Relaxed point defects in LiMgIrGa (F-43m)

Each is one defect in a periodic cell, named by the atoms that it adds and removes. Nearby atoms may have rearranged, and its site needn't be the most stable one. Unless it was free, the lattice is the bulk crystal's, which may come from another functional.

One Li vacancy (Ga16Ir16Li15Mg16), relaxed in r2SCAN:
63
Lattice="-6.1344 6.1344 -6.1344 6.1344 6.1344 -6.1344 6.1344 -6.1344 -6.1344" pbc="T T T"
Ga 4.597 4.597 -13.793
Ir 6.134 3.067 -12.269
Ir 3.067 6.134 -12.269
Li 3.033 3.033 -12.237
Mg 1.388 1.388 -10.881
Ga 4.61 1.537 -10.731
Mg 7.669 1.557 -10.712
Ga 1.537 4.61 -10.731
Mg 4.578 4.578 -10.734
Mg 1.557 7.669 -10.712
Ir 3.018 3.018 -9.251
Li 3.033 0.032 -9.236
Ir 6.134 0 -9.202
Li 9.236 -0.032 -9.236
Li 0.032 3.033 -9.236
Li 6.166 3.101 -9.167
Ir 0 6.134 -9.202
Li 3.101 6.166 -9.167
Li -0.032 9.236 -9.236
Ir 0 0 -9.125
Mg 1.557 -1.557 -7.669
Ga 4.597 -1.524 -7.672
Mg 7.691 -1.534 -7.691
Ga 1.537 1.537 -7.658
Mg 4.578 1.534 -7.691
Ga 7.672 1.524 -7.672
Mg -1.557 1.557 -7.669
Ga -1.524 4.597 -7.672
Mg 1.534 4.578 -7.691
Ga 4.6 4.6 -7.668
Mg -1.534 7.691 -7.691
Ga 1.524 7.672 -7.672
Li 3.101 -3.101 -6.166
Li -3.101 3.101 -6.166
Ir 6.134 -2.991 -6.134
Li 0 0 -6.134
Ir 3.067 0 -6.134
Li 6.134 0 -6.134
Ir 6.134 2.991 -6.134
Ir 0 3.067 -6.134
Li 3.101 3.101 -6.102
Ir -2.991 6.134 -6.134
Li 0 6.134 -6.134
Ir 2.991 6.134 -6.134
Mg 4.747 4.747 -4.747
Ga 4.6 -4.6 -4.6
Ga 1.537 -1.537 -4.61
Mg 4.578 -1.534 -4.578
Ga -1.537 1.537 -4.61
Ga 4.597 1.524 -4.597
Mg 1.557 1.557 -4.6
Ga -4.6 4.6 -4.6
Mg -1.534 4.578 -4.578
Ga 1.524 4.597 -4.597
Ir 0 0 -3.143
Ir 3.116 3.116 -3.116
Ir 3.018 -3.018 -3.018
Li 3.033 -0.032 -3.033
Ir -3.018 3.018 -3.018
Li -0.032 3.033 -3.033
Ga 1.534 1.534 -1.534
Mg 1.388 -1.388 -1.388
Mg -1.388 1.388 -1.388
